Relaxed structures: P6/mmm ZrB2(11-20) on Fd-3m Gd2Sn2O7(110)

4 cells of ZrB2(11-20) on 1 of Gd2Sn2O7(110), with [0001] along [1-10]; the film is strained by +4.0% and −4.9% in the plane and −0.7% along its normal. The learned potential PET-MAD placed the film on the substrate, for up to three pairs of terminations. DFT then relaxed up to 6 Å on each side of the interface, with the rest of the substrate held and the rest of the film rigid, and the same atoms of each slab alone.

The interface (64 B, 20 Gd, 70 O, 20 Sn and 32 Zr atoms), relaxed in r2SCAN+rVV10:
206
Lattice="7.375 0 0 0 10.4299 0 0 0 44.8" pbc="T T F"
O 1.717 2.606 6.538
O 5.655 2.608 6.539
Sn 7.374 3.713 6.797
Gd 3.686 3.908 6.845
O 1.496 5.179 6.961
O 5.879 5.178 6.961
O 3.687 5.889 8.195
Sn 1.758 6.423 8.531
Sn 5.617 6.423 8.531
O 0 7.39 8.498
O 3.686 10.334 8.485
Gd 1.851 1.314 8.566
Gd 5.525 1.315 8.565
O 3.686 2.787 8.612
O -0.001 2.985 8.641
O 7.374 0.163 8.653
O 2.146 7.835 9.948
O 5.227 7.836 9.949
O 1.62 5.188 10.122
O 5.757 5.188 10.122
Sn 3.687 9.184 10.224
Gd 0 9.181 10.267
Sn 0.001 3.899 10.409
Gd 3.689 3.805 10.514
O 1.586 2.621 10.684
O 5.789 2.622 10.686
O 2.111 10.4 10.684
O 5.262 10.401 10.684
O 0 0.397 12.204
Sn 1.844 1.304 12.204
Sn 5.531 1.304 12.204
O 3.688 2.21 12.204
O 0 4.818 12.204
O 3.688 5.215 12.204
Gd 1.844 6.519 12.204
Gd 5.531 6.519 12.204
O 0 7.822 12.204
O 3.688 8.22 12.204
O 2.125 0 13.767
O 5.25 0 13.767
O 1.563 2.608 13.767
O 5.812 2.608 13.767
Sn 0 3.911 14.047
Gd 3.688 3.911 14.047
Gd 0 9.126 14.047
Sn 3.688 9.126 14.047
O 1.563 5.215 14.328
O 5.812 5.215 14.328
O 2.125 7.822 14.328
O 5.25 7.822 14.328
O 0 0 15.891
Gd 1.844 1.304 15.891
Gd 5.531 1.304 15.891
O 3.688 2.608 15.891
O 0 3.005 15.891
O 3.688 5.612 15.891
Sn 1.844 6.519 15.891
Sn 5.531 6.519 15.891
O 0 7.425 15.891
O 3.688 10.033 15.891
O 1.563 5.215 17.454
O 5.812 5.215 17.454
O 2.125 7.822 17.454
O 5.25 7.822 17.454
Sn 0 3.911 17.735
Gd 3.688 3.911 17.735
Gd 0 9.126 17.735
Sn 3.688 9.126 17.735
O 2.125 0 18.016
O 5.25 0 18.016
O 1.563 2.608 18.016
O 5.812 2.608 18.016
O 0 0.406 19.521
O 3.688 5.259 19.517
Sn 1.83 1.28 19.561
Sn 5.545 1.28 19.561
O 3.688 2.203 19.578
O 0 4.82 19.582
Gd 1.853 6.56 19.554
Gd 5.523 6.56 19.554
O 0 7.828 19.598
O 3.688 8.218 19.633
O 1.532 2.585 21.116
O 5.844 2.585 21.116
O 2.107 10.355 21.054
O 5.269 10.356 21.054
Gd 3.688 3.864 21.3
Sn 0 3.901 21.412
Sn 3.688 9.154 21.542
Gd 0 9.118 21.553
O 1.603 5.18 21.677
O 5.773 5.18 21.677
O 2.136 7.831 21.858
O 5.24 7.831 21.858
O 0.001 0.154 23.131
Gd 1.896 1.267 23.126
Gd 5.48 1.267 23.126
O 3.688 2.718 23.096
O 0.001 3.196 23.333
Sn 1.796 6.403 23.252
Sn 5.58 6.402 23.253
O 0 7.29 23.302
O 3.688 10.261 23.258
O 3.688 5.7 23.377
Gd 3.689 3.856 25.014
O 1.559 5.322 24.999
O 5.818 5.322 24.999
O 1.893 2.3 25.179
O 5.484 2.3 25.179
Sn 0.001 3.747 25.255
Zr 1.905 1.491 27.064
Zr 5.472 1.491 27.064
Zr 1.82 6.455 27.051
Zr 5.557 6.455 27.051
B 3.689 8.366 27.333
B 0.001 3.215 27.427
B 3.689 4.845 27.445
B 0.001 8.366 27.357
B 0.001 10.011 27.39
B 3.689 10.054 27.355
B 3.689 3.158 27.496
B 0.001 4.881 27.506
B 0.001 0.541 28.818
B 3.689 0.534 28.849
B 3.689 7.448 28.816
B 0.001 7.459 28.842
Zr 1.859 9.203 28.769
Zr 5.518 9.203 28.769
B 0.001 2.244 28.864
B 3.689 2.249 28.922
Zr 1.849 4.003 28.91
Zr 5.529 4.003 28.91
B 3.689 5.744 28.896
B 0.001 5.768 28.931
Zr 1.848 1.385 30.445
Zr 5.53 1.385 30.445
Zr 1.847 6.612 30.444
Zr 5.531 6.612 30.444
B 0.001 8.35 30.432
B 3.689 8.343 30.426
B 0.001 10.082 30.429
B 3.689 10.078 30.436
B 0.001 3.124 30.455
B 3.689 3.123 30.489
B 0.001 4.872 30.483
B 3.689 4.873 30.48
B 0.001 0.519 32.021
B 3.689 0.517 32.026
B 0.001 2.255 32.029
B 3.689 2.256 32.041
B 0.001 5.739 32.042
B 3.689 5.739 32.037
B 0.001 7.479 32.024
B 3.689 7.477 32.022
Zr 1.847 9.213 32.032
Zr 5.531 9.213 32.032
Zr 1.842 3.998 32.051
Zr 5.536 3.998 32.051
Zr 1.845 1.391 33.614
Zr 5.533 1.391 33.614
B 0.001 3.129 33.614
B 3.689 3.129 33.614
B 0.001 4.868 33.614
B 3.689 4.868 33.614
Zr 1.845 6.606 33.614
Zr 5.533 6.606 33.614
B 0.001 8.344 33.614
B 3.689 8.344 33.614
B 0.001 10.083 33.614
B 3.689 10.083 33.614
B 0.002 0.521 35.174
B 3.69 0.521 35.174
B 0.002 2.261 35.173
B 3.689 2.261 35.173
Zr 1.845 3.999 35.191
Zr 5.533 3.999 35.191
B 0.002 5.736 35.174
B 3.69 5.736 35.174
B 0.002 7.476 35.173
B 3.689 7.476 35.173
Zr 1.845 9.214 35.191
Zr 5.533 9.214 35.191
Zr 1.847 1.391 36.758
Zr 5.534 1.391 36.758
B 0.002 3.134 36.754
B 3.689 3.134 36.754
B 0.003 4.86 36.753
B 3.69 4.86 36.753
Zr 1.847 6.606 36.758
Zr 5.534 6.606 36.758
B 0.002 8.349 36.754
B 3.689 8.349 36.754
B 0.003 10.075 36.753
B 3.69 10.075 36.753
B 0.003 0.56 38.229
B 3.691 0.56 38.229
B 0.002 2.22 38.228
B 3.69 2.22 38.228
B 0.003 5.775 38.229
B 3.691 5.775 38.229
B 0.002 7.434 38.228
B 3.69 7.434 38.228
Zr 1.845 3.998 38.378
Zr 5.533 3.998 38.378
Zr 1.845 9.213 38.378
Zr 5.533 9.213 38.378

The strained slab of P6/mmm ZrB2(11-20) alone (64 B and 32 Zr atoms), relaxed in r2SCAN+rVV10:
96
Lattice="7.375 0 0 0 10.4299 0 0 0 25.6" pbc="T T F"
Zr 1.849 1.329 7.2
Zr 5.533 1.329 7.2
Zr 1.847 6.544 7.2
Zr 5.534 6.544 7.2
B 0.003 3.114 7.361
B 3.69 3.114 7.36
B 0.003 4.759 7.361
B 3.69 4.759 7.361
B 0.003 8.329 7.36
B 3.69 8.329 7.36
B 0.003 9.974 7.361
B 3.69 9.974 7.36
B 0.003 0.475 8.824
B 3.69 0.474 8.824
B 0.003 2.184 8.823
B 3.69 2.184 8.824
Zr 1.847 3.937 8.815
Zr 5.534 3.937 8.815
B 0.003 5.689 8.824
B 3.69 5.689 8.824
B 0.003 7.399 8.823
B 3.69 7.399 8.824
Zr 1.847 9.152 8.815
Zr 5.534 9.152 8.815
Zr 1.847 1.329 10.421
Zr 5.534 1.329 10.421
B 0.003 3.065 10.423
B 3.69 3.065 10.424
B 0.003 4.807 10.423
B 3.69 4.807 10.423
Zr 1.846 6.544 10.421
Zr 5.534 6.544 10.421
B 0.003 8.28 10.423
B 3.69 8.28 10.424
B 0.003 10.022 10.423
B 3.69 10.022 10.423
B 0.003 0.46 12.001
B 3.69 0.46 12.001
B 0.003 2.199 12.001
B 3.69 2.199 12.001
Zr 1.847 3.937 12.012
Zr 5.534 3.937 12.012
B 0.003 5.675 12.001
B 3.69 5.675 12.001
B 0.003 7.414 12.001
B 3.69 7.414 12.001
Zr 1.847 9.152 12.012
Zr 5.534 9.152 12.012
Zr 1.847 1.329 13.582
Zr 5.534 1.329 13.582
B 0.003 3.067 13.582
B 3.69 3.067 13.582
B 0.003 4.806 13.582
B 3.69 4.806 13.582
Zr 1.847 6.544 13.582
Zr 5.534 6.544 13.582
B 0.003 8.282 13.582
B 3.69 8.282 13.582
B 0.003 10.021 13.582
B 3.69 10.021 13.582
B 0.004 0.459 15.142
B 3.691 0.459 15.142
B 0.003 2.199 15.142
B 3.69 2.199 15.142
B 0.004 5.674 15.142
B 3.691 5.674 15.142
B 0.003 7.414 15.142
B 3.69 7.414 15.142
Zr 1.847 3.937 15.159
Zr 5.534 3.937 15.159
Zr 1.847 9.152 15.159
Zr 5.534 9.152 15.159
Zr 1.848 1.329 16.727
Zr 5.536 1.329 16.727
B 0.003 3.072 16.722
B 3.691 3.072 16.722
B 0.004 4.798 16.722
B 3.692 4.798 16.722
Zr 1.848 6.544 16.727
Zr 5.536 6.544 16.727
B 0.003 8.287 16.722
B 3.691 8.287 16.722
B 0.004 10.013 16.722
B 3.692 10.013 16.722
B 0.005 0.499 18.197
B 3.692 0.499 18.197
B 0.004 2.158 18.197
B 3.691 2.158 18.197
B 0.005 5.713 18.197
B 3.692 5.713 18.197
B 0.004 7.372 18.197
B 3.691 7.372 18.197
Zr 1.847 3.936 18.347
Zr 5.534 3.936 18.347
Zr 1.847 9.151 18.347
Zr 5.534 9.151 18.347
